Relaxed structures from a DFT study of the reaction SiH4(g) + H* → SiH3* + H2(g) (exchange with a surface group; the molecule's Si atom gives one of its own H atoms to the leaving group, and takes the surface's) at a surface Si atom on H-covered Si(001)-2×1, strained by −3.0% in its plane

They can include metastable forms and reference structures, such as a clean host or a free molecule. Learned potentials proposed many of the starting structures, and made any amorphous part.

A slab (H52Si113), relaxed in r2SCAN+rVV10 with the first 64 atoms held:
165
Lattice="14.9135 0 0 0 14.9135 0 0 0 30" pbc="T T F"
H 1.864 0.753 6
H 5.593 0.753 6
H 9.321 0.753 6
H 13.049 0.753 6
H 1.864 2.975 6
H 5.593 2.975 6
H 9.321 2.975 6
H 13.049 2.975 6
H 1.864 4.482 6
H 5.593 4.482 6
H 9.321 4.482 6
H 13.049 4.482 6
H 1.864 6.704 6
H 5.593 6.704 6
H 9.321 6.704 6
H 13.049 6.704 6
H 1.864 8.21 6
H 5.593 8.21 6
H 9.321 8.21 6
H 13.049 8.21 6
H 1.864 10.432 6
H 5.593 10.432 6
H 9.321 10.432 6
H 13.049 10.432 6
H 1.864 11.938 6
H 5.593 11.938 6
H 9.321 11.938 6
H 13.049 11.938 6
H 1.864 14.16 6
H 5.593 14.16 6
H 9.321 14.16 6
H 13.049 14.16 6
Si 1.864 1.864 6.993
Si 5.593 1.864 6.993
Si 9.321 1.864 6.993
Si 13.049 1.864 6.993
Si 1.864 5.593 6.993
Si 5.593 5.593 6.993
Si 9.321 5.593 6.993
Si 13.049 5.593 6.993
Si 1.864 9.321 6.993
Si 5.593 9.321 6.993
Si 9.321 9.321 6.993
Si 13.049 9.321 6.993
Si 1.864 13.049 6.993
Si 5.593 13.049 6.993
Si 9.321 13.049 6.993
Si 13.049 13.049 6.993
Si 0 1.864 8.38
Si 3.728 1.864 8.38
Si 7.457 1.864 8.38
Si 11.185 1.864 8.38
Si 0 5.593 8.38
Si 3.728 5.593 8.38
Si 7.457 5.593 8.38
Si 11.185 5.593 8.38
Si 0 9.321 8.38
Si 3.728 9.321 8.38
Si 7.457 9.321 8.38
Si 11.185 9.321 8.38
Si 0 13.049 8.38
Si 3.728 13.049 8.38
Si 7.457 13.049 8.38
Si 11.185 13.049 8.38
Si 3.76 0 9.767
Si 7.425 0 9.767
Si 11.217 -0.001 9.766
Si 14.882 0 9.767
Si 3.761 3.729 9.769
Si 7.424 3.729 9.769
Si 11.215 3.729 9.768
Si 14.883 3.729 9.768
Si 3.761 7.456 9.769
Si 7.424 7.456 9.769
Si 11.215 7.456 9.768
Si 14.883 7.456 9.768
Si 3.76 11.185 9.767
Si 7.424 11.185 9.767
Si 11.217 11.186 9.766
Si 14.883 11.186 9.766
Si 1.864 0 11.081
Si 9.322 -0.001 11.08
Si 1.865 3.73 11.084
Si 9.319 3.731 11.084
Si 1.865 7.455 11.084
Si 9.319 7.454 11.085
Si 1.864 11.186 11.081
Si 9.322 11.187 11.08
Si 5.592 0 11.229
Si 13.05 -0.001 11.227
Si 5.592 3.732 11.234
Si 13.049 3.727 11.226
Si 5.593 7.454 11.233
Si 13.049 7.457 11.226
Si 5.592 11.184 11.23
Si 13.05 11.187 11.225
Si 1.864 1.864 12.434
Si 9.324 1.863 12.431
Si 1.867 5.592 12.441
Si 9.315 5.592 12.445
Si 1.864 9.322 12.434
Si 9.323 9.323 12.432
Si 1.865 13.049 12.436
Si 9.321 13.049 12.435
Si 13.05 1.862 12.649
Si 13.049 5.592 12.647
Si 13.05 9.324 12.646
Si 5.592 1.865 12.653
Si 5.592 5.593 12.666
Si 5.592 9.32 12.654
Si 5.592 13.049 12.653
Si 13.05 13.049 12.652
Si 0.088 1.862 13.937
Si 3.637 1.864 13.939
Si 7.55 1.862 13.933
Si 11.098 1.862 13.935
Si 0.085 5.591 13.936
Si 11.098 5.591 13.937
Si 0.087 9.324 13.935
Si 3.636 9.321 13.94
Si 7.549 9.324 13.934
Si 11.099 9.324 13.934
Si 0.089 13.049 13.939
Si 3.639 13.049 13.94
Si 7.547 13.049 13.94
Si 11.096 13.05 13.938
Si 3.638 5.593 13.955
Si 7.544 5.592 13.961
Si 0.666 0 15.203
Si 3.061 0 15.204
Si 8.125 0.001 15.202
Si 10.52 0 15.203
Si 0.659 3.727 15.201
Si 3.053 3.723 15.208
Si 8.133 3.717 15.206
Si 10.527 3.726 15.202
Si 0.652 7.458 15.198
Si 3.045 7.462 15.205
Si 8.14 7.467 15.202
Si 10.532 7.46 15.199
Si 0.665 11.185 15.203
Si 3.06 11.185 15.205
Si 8.125 11.184 15.203
Si 10.52 11.185 15.203
H 0.085 0 16.578
H 3.64 0.002 16.58
H 7.545 0.004 16.577
H 11.1 0.001 16.578
H 0.078 3.725 16.576
H 3.618 3.706 16.588
H 7.568 3.68 16.585
H 11.107 3.724 16.576
H 0.072 7.46 16.573
H 3.599 7.483 16.59
H 7.585 7.509 16.586
H 11.109 7.463 16.575
H 0.084 11.184 16.578
H 3.638 11.184 16.58
H 7.545 11.18 16.578
H 11.101 11.184 16.577
H 5.616 5.63 16.774
Si 5.806 5.876 18.224
H 5.526 7.3 18.526
H 7.202 5.555 18.601
H 4.874 5.014 18.991

A slab (H52Si113), relaxed in r2SCAN+rVV10 with the first 64 atoms held:
165
Lattice="14.9135 0 0 0 14.9135 0 0 0 30" pbc="T T F"
H 1.864 0.753 6
H 5.593 0.753 6
H 9.321 0.753 6
H 13.049 0.753 6
H 1.864 2.975 6
H 5.593 2.975 6
H 9.321 2.975 6
H 13.049 2.975 6
H 1.864 4.482 6
H 5.593 4.482 6
H 9.321 4.482 6
H 13.049 4.482 6
H 1.864 6.704 6
H 5.593 6.704 6
H 9.321 6.704 6
H 13.049 6.704 6
H 1.864 8.21 6
H 5.593 8.21 6
H 9.321 8.21 6
H 13.049 8.21 6
H 1.864 10.432 6
H 5.593 10.432 6
H 9.321 10.432 6
H 13.049 10.432 6
H 1.864 11.938 6
H 5.593 11.938 6
H 9.321 11.938 6
H 13.049 11.938 6
H 1.864 14.16 6
H 5.593 14.16 6
H 9.321 14.16 6
H 13.049 14.16 6
Si 1.864 1.864 6.993
Si 5.593 1.864 6.993
Si 9.321 1.864 6.993
Si 13.049 1.864 6.993
Si 1.864 5.593 6.993
Si 5.593 5.593 6.993
Si 9.321 5.593 6.993
Si 13.049 5.593 6.993
Si 1.864 9.321 6.993
Si 5.593 9.321 6.993
Si 9.321 9.321 6.993
Si 13.049 9.321 6.993
Si 1.864 13.049 6.993
Si 5.593 13.049 6.993
Si 9.321 13.049 6.993
Si 13.049 13.049 6.993
Si 0 1.864 8.38
Si 3.728 1.864 8.38
Si 7.457 1.864 8.38
Si 11.185 1.864 8.38
Si 0 5.593 8.38
Si 3.728 5.593 8.38
Si 7.457 5.593 8.38
Si 11.185 5.593 8.38
Si 0 9.321 8.38
Si 3.728 9.321 8.38
Si 7.457 9.321 8.38
Si 11.185 9.321 8.38
Si 0 13.049 8.38
Si 3.728 13.049 8.38
Si 7.457 13.049 8.38
Si 11.185 13.049 8.38
Si 3.76 0 9.767
Si 7.425 0 9.767
Si 11.218 0 9.767
Si 14.882 0 9.767
Si 3.759 3.728 9.767
Si 7.425 3.728 9.767
Si 11.218 3.728 9.767
Si 14.882 3.728 9.767
Si 3.76 7.457 9.768
Si 7.425 7.457 9.768
Si 11.216 7.457 9.768
Si 14.881 7.457 9.768
Si 3.76 11.185 9.768
Si 7.425 11.185 9.768
Si 11.216 11.184 9.768
Si 14.881 11.185 9.768
Si 1.864 0 11.082
Si 9.321 0.002 11.079
Si 1.864 3.729 11.082
Si 9.321 3.727 11.079
Si 1.864 7.457 11.082
Si 9.321 7.46 11.084
Si 1.864 11.185 11.082
Si 9.321 11.183 11.084
Si 5.592 0.001 11.228
Si 13.05 0 11.228
Si 5.592 3.728 11.228
Si 13.05 3.728 11.228
Si 5.593 7.458 11.23
Si 13.049 7.458 11.23
Si 5.593 11.184 11.23
Si 13.049 11.184 11.23
Si 1.864 1.864 12.436
Si 9.321 1.864 12.435
Si 1.864 5.593 12.436
Si 9.322 5.591 12.43
Si 1.864 9.321 12.436
Si 9.32 9.321 12.444
Si 1.864 13.049 12.436
Si 9.322 13.051 12.431
Si 5.593 1.864 12.652
Si 13.049 1.864 12.652
Si 5.591 5.592 12.65
Si 13.05 5.592 12.652
Si 5.594 9.321 12.656
Si 13.047 9.321 12.657
Si 5.592 13.05 12.65
Si 13.05 13.05 12.652
Si 0.09 1.864 13.939
Si 3.639 1.864 13.939
Si 7.546 1.864 13.939
Si 11.096 1.864 13.939
Si 0.089 5.593 13.94
Si 3.639 5.593 13.94
Si 7.547 5.589 13.931
Si 11.095 5.591 13.935
Si 0.089 9.321 13.94
Si 3.638 9.321 13.94
Si 0.09 13.049 13.94
Si 3.639 13.049 13.94
Si 7.547 13.051 13.932
Si 11.095 13.05 13.935
Si 7.545 9.322 13.951
Si 11.095 9.321 13.95
Si 0.667 0 15.204
Si 3.062 0 15.204
Si 8.123 -0.001 15.201
Si 10.518 -0.001 15.202
Si 0.667 3.728 15.204
Si 3.062 3.728 15.204
Si 8.124 3.729 15.202
Si 10.519 3.729 15.202
Si 8.123 7.448 15.201
Si 10.519 7.45 15.208
Si 0.667 7.457 15.204
Si 3.062 7.457 15.205
Si 0.667 11.185 15.204
Si 3.062 11.185 15.205
Si 8.122 11.195 15.206
Si 10.518 11.192 15.208
H 0.088 0 16.579
H 3.641 0.001 16.579
H 0.088 3.728 16.579
H 3.641 3.729 16.579
H 7.543 3.733 16.577
H 11.098 3.732 16.577
H 7.53 7.422 16.571
H 11.103 7.434 16.58
H 0.088 7.456 16.58
H 3.642 7.457 16.58
H 0.088 11.185 16.58
H 3.642 11.185 16.58
H 7.532 11.22 16.576
H 11.104 11.207 16.58
H 7.543 14.908 16.576
H 11.097 14.911 16.578
H 9.37 9.352 17.705
H 7.193 9.257 18.756
Si 8.638 8.988 18.942
H 8.848 7.549 19.226
H 9.154 9.801 20.069

A slab (H52Si113), relaxed in r2SCAN+rVV10 with the first 64 atoms held:
165
Lattice="14.9135 0 0 0 14.9135 0 0 0 30" pbc="T T F"
H 1.864 0.753 6
H 5.593 0.753 6
H 9.321 0.753 6
H 13.049 0.753 6
H 1.864 2.975 6
H 5.593 2.975 6
H 9.321 2.975 6
H 13.049 2.975 6
H 1.864 4.482 6
H 5.593 4.482 6
H 9.321 4.482 6
H 13.049 4.482 6
H 1.864 6.704 6
H 5.593 6.704 6
H 9.321 6.704 6
H 13.049 6.704 6
H 1.864 8.21 6
H 5.593 8.21 6
H 9.321 8.21 6
H 13.049 8.21 6
H 1.864 10.432 6
H 5.593 10.432 6
H 9.321 10.432 6
H 13.049 10.432 6
H 1.864 11.938 6
H 5.593 11.938 6
H 9.321 11.938 6
H 13.049 11.938 6
H 1.864 14.16 6
H 5.593 14.16 6
H 9.321 14.16 6
H 13.049 14.16 6
Si 1.864 1.864 6.993
Si 5.593 1.864 6.993
Si 9.321 1.864 6.993
Si 13.049 1.864 6.993
Si 1.864 5.593 6.993
Si 5.593 5.593 6.993
Si 9.321 5.593 6.993
Si 13.049 5.593 6.993
Si 1.864 9.321 6.993
Si 5.593 9.321 6.993
Si 9.321 9.321 6.993
Si 13.049 9.321 6.993
Si 1.864 13.049 6.993
Si 5.593 13.049 6.993
Si 9.321 13.049 6.993
Si 13.049 13.049 6.993
Si 0 1.864 8.38
Si 3.728 1.864 8.38
Si 7.457 1.864 8.38
Si 11.185 1.864 8.38
Si 0 5.593 8.38
Si 3.728 5.593 8.38
Si 7.457 5.593 8.38
Si 11.185 5.593 8.38
Si 0 9.321 8.38
Si 3.728 9.321 8.38
Si 7.457 9.321 8.38
Si 11.185 9.321 8.38
Si 0 13.049 8.38
Si 3.728 13.049 8.38
Si 7.457 13.049 8.38
Si 11.185 13.049 8.38
Si 3.76 0 9.767
Si 7.425 0 9.767
Si 11.218 0 9.767
Si 14.882 0 9.768
Si 3.76 3.729 9.768
Si 7.425 3.728 9.767
Si 11.216 3.729 9.768
Si 14.882 3.729 9.768
Si 3.76 7.456 9.768
Si 7.425 7.457 9.768
Si 11.217 7.456 9.768
Si 14.882 7.457 9.768
Si 3.76 11.185 9.767
Si 7.425 11.185 9.767
Si 11.217 11.185 9.767
Si 14.882 11.185 9.767
Si 1.864 0 11.082
Si 9.322 -0.001 11.081
Si 1.864 3.729 11.082
Si 9.32 3.729 11.082
Si 1.864 7.457 11.082
Si 9.321 7.456 11.082
Si 1.864 11.185 11.082
Si 9.322 11.186 11.081
Si 5.592 0 11.229
Si 13.05 0 11.229
Si 5.593 3.729 11.229
Si 13.049 3.729 11.229
Si 5.593 7.456 11.23
Si 13.049 7.457 11.229
Si 5.592 11.185 11.228
Si 13.05 11.185 11.229
Si 1.864 1.864 12.435
Si 9.322 1.863 12.433
Si 1.863 5.593 12.435
Si 9.317 5.592 12.438
Si 1.864 9.321 12.435
Si 9.322 9.321 12.432
Si 1.864 13.049 12.435
Si 9.321 13.049 12.436
Si 5.592 1.864 12.651
Si 13.049 1.864 12.652
Si 5.593 5.592 12.654
Si 13.048 5.593 12.653
Si 5.592 9.321 12.652
Si 13.05 9.321 12.652
Si 5.593 13.049 12.652
Si 13.049 13.049 12.652
Si 0.089 1.864 13.939
Si 3.639 1.864 13.939
Si 7.547 1.863 13.935
Si 11.095 1.864 13.938
Si 0.088 5.592 13.939
Si 3.638 5.592 13.939
Si 7.544 5.593 13.945
Si 11.094 5.592 13.939
Si 0.089 9.321 13.939
Si 3.639 9.321 13.939
Si 7.547 9.322 13.935
Si 11.095 9.321 13.937
Si 0.09 13.049 13.939
Si 3.639 13.049 13.939
Si 7.546 13.049 13.939
Si 11.096 13.049 13.939
Si 0.667 0 15.203
Si 3.062 0 15.204
Si 8.123 0.001 15.203
Si 10.518 0.001 15.203
Si 0.665 3.728 15.204
Si 3.061 3.729 15.204
Si 8.121 3.724 15.205
Si 10.517 3.728 15.204
Si 0.666 7.456 15.204
Si 3.061 7.457 15.204
Si 8.122 7.461 15.205
Si 10.519 7.457 15.203
Si 0.666 11.185 15.204
Si 3.062 11.185 15.203
Si 8.123 11.184 15.202
Si 10.518 11.184 15.203
H 0.087 0 16.578
H 3.641 0.001 16.579
H 7.543 0.003 16.578
H 11.097 0.002 16.579
H 0.085 3.727 16.579
H 3.64 3.729 16.58
H 7.536 3.708 16.576
H 11.102 3.727 16.577
H 0.086 7.456 16.579
H 3.64 7.457 16.579
H 7.536 7.477 16.576
H 11.107 7.459 16.574
H 0.087 11.185 16.579
H 3.64 11.186 16.579
H 7.544 11.182 16.577
H 11.098 11.183 16.578
H 8.137 5.563 18.44
H 9.961 7.037 19.028
H 10.258 4.637 19.139
Si 9.3 5.749 19.339
H 8.837 5.757 20.747

A slab (H50Si113), relaxed in r2SCAN+rVV10 with the first 64 atoms held:
163
Lattice="14.9135 0 0 0 14.9135 0 0 0 30" pbc="T T F"
H 1.864 0.753 6
H 5.593 0.753 6
H 9.321 0.753 6
H 13.049 0.753 6
H 1.864 2.975 6
H 5.593 2.975 6
H 9.321 2.975 6
H 13.049 2.975 6
H 1.864 4.482 6
H 5.593 4.482 6
H 9.321 4.482 6
H 13.049 4.482 6
H 1.864 6.704 6
H 5.593 6.704 6
H 9.321 6.704 6
H 13.049 6.704 6
H 1.864 8.21 6
H 5.593 8.21 6
H 9.321 8.21 6
H 13.049 8.21 6
H 1.864 10.432 6
H 5.593 10.432 6
H 9.321 10.432 6
H 13.049 10.432 6
H 1.864 11.938 6
H 5.593 11.938 6
H 9.321 11.938 6
H 13.049 11.938 6
H 1.864 14.16 6
H 5.593 14.16 6
H 9.321 14.16 6
H 13.049 14.16 6
Si 1.864 1.864 6.993
Si 5.593 1.864 6.993
Si 9.321 1.864 6.993
Si 13.049 1.864 6.993
Si 1.864 5.593 6.993
Si 5.593 5.593 6.993
Si 9.321 5.593 6.993
Si 13.049 5.593 6.993
Si 1.864 9.321 6.993
Si 5.593 9.321 6.993
Si 9.321 9.321 6.993
Si 13.049 9.321 6.993
Si 1.864 13.049 6.993
Si 5.593 13.049 6.993
Si 9.321 13.049 6.993
Si 13.049 13.049 6.993
Si 0 1.864 8.38
Si 3.728 1.864 8.38
Si 7.457 1.864 8.38
Si 11.185 1.864 8.38
Si 0 5.593 8.38
Si 3.728 5.593 8.38
Si 7.457 5.593 8.38
Si 11.185 5.593 8.38
Si 0 9.321 8.38
Si 3.728 9.321 8.38
Si 7.457 9.321 8.38
Si 11.185 9.321 8.38
Si 0 13.049 8.38
Si 3.728 13.049 8.38
Si 7.457 13.049 8.38
Si 11.185 13.049 8.38
Si 3.76 0 9.768
Si 7.424 0 9.768
Si 11.216 0 9.768
Si 14.882 0 9.768
Si 3.761 3.729 9.767
Si 7.424 3.728 9.768
Si 11.214 3.729 9.768
Si 14.881 3.729 9.768
Si 3.76 7.456 9.768
Si 7.424 7.456 9.768
Si 11.218 7.456 9.767
Si 14.883 7.458 9.768
Si 3.762 11.185 9.768
Si 7.425 11.185 9.768
Si 11.219 11.187 9.765
Si 14.884 11.185 9.768
Si 1.865 -0.001 11.082
Si 9.321 0.001 11.082
Si 1.864 3.728 11.082
Si 9.319 3.729 11.084
Si 1.865 7.457 11.082
Si 9.322 7.455 11.079
Si 1.866 11.184 11.083
Si 9.324 11.191 11.077
Si 5.592 0 11.23
Si 13.049 0 11.228
Si 5.593 3.728 11.23
Si 13.047 3.728 11.228
Si 5.591 7.455 11.23
Si 13.049 7.456 11.229
Si 5.593 11.185 11.231
Si 13.05 11.187 11.228
Si 1.864 1.864 12.434
Si 9.319 1.865 12.436
Si 1.861 5.592 12.435
Si 9.315 5.595 12.437
Si 1.867 9.32 12.438
Si 9.328 9.324 12.422
Si 1.865 13.048 12.437
Si 9.322 13.05 12.436
Si 13.049 9.322 12.65
Si 5.591 1.864 12.654
Si 13.049 1.864 12.652
Si 5.592 5.592 12.656
Si 13.044 5.591 12.652
Si 5.592 9.318 12.654
Si 5.592 13.049 12.653
Si 13.05 13.05 12.652
Si 0.088 1.863 13.937
Si 3.636 1.863 13.939
Si 7.545 1.865 13.939
Si 11.094 1.864 13.939
Si 0.084 5.59 13.937
Si 3.634 5.592 13.939
Si 7.543 5.599 13.945
Si 11.092 5.592 13.94
Si 0.088 9.323 13.935
Si 3.641 9.317 13.947
Si 7.557 9.319 13.921
Si 11.093 9.322 13.935
Si 0.091 13.048 13.939
Si 3.639 13.046 13.94
Si 7.546 13.049 13.94
Si 11.096 13.048 13.938
Si 0.666 0 15.204
Si 3.061 -0.001 15.203
Si 8.123 0 15.204
Si 10.519 0 15.203
Si 0.663 3.727 15.203
Si 3.058 3.728 15.205
Si 8.121 3.729 15.204
Si 10.517 3.727 15.204
Si 0.657 7.455 15.198
Si 3.05 7.452 15.206
Si 8.113 7.467 15.217
Si 10.51 7.458 15.2
Si 0.668 11.184 15.204
Si 3.063 11.183 15.208
Si 8.123 11.181 15.196
Si 10.518 11.183 15.203
H 0.087 0 16.579
H 3.64 -0.001 16.579
H 11.098 0.004 16.578
H 0.084 3.729 16.578
H 3.64 3.732 16.579
H 7.547 3.717 16.581
H 11.095 3.728 16.579
H 3.612 7.44 16.587
H 0.079 7.455 16.574
H 11.088 7.46 16.577
H 0.088 11.184 16.579
H 3.642 11.187 16.583
H 7.54 11.171 16.571
H 11.094 11.179 16.579
H 7.544 14.912 16.579
Si 7.142 7.621 17.343
H 5.927 8.473 17.257
H 6.753 6.283 17.86
H 8.089 8.249 18.3
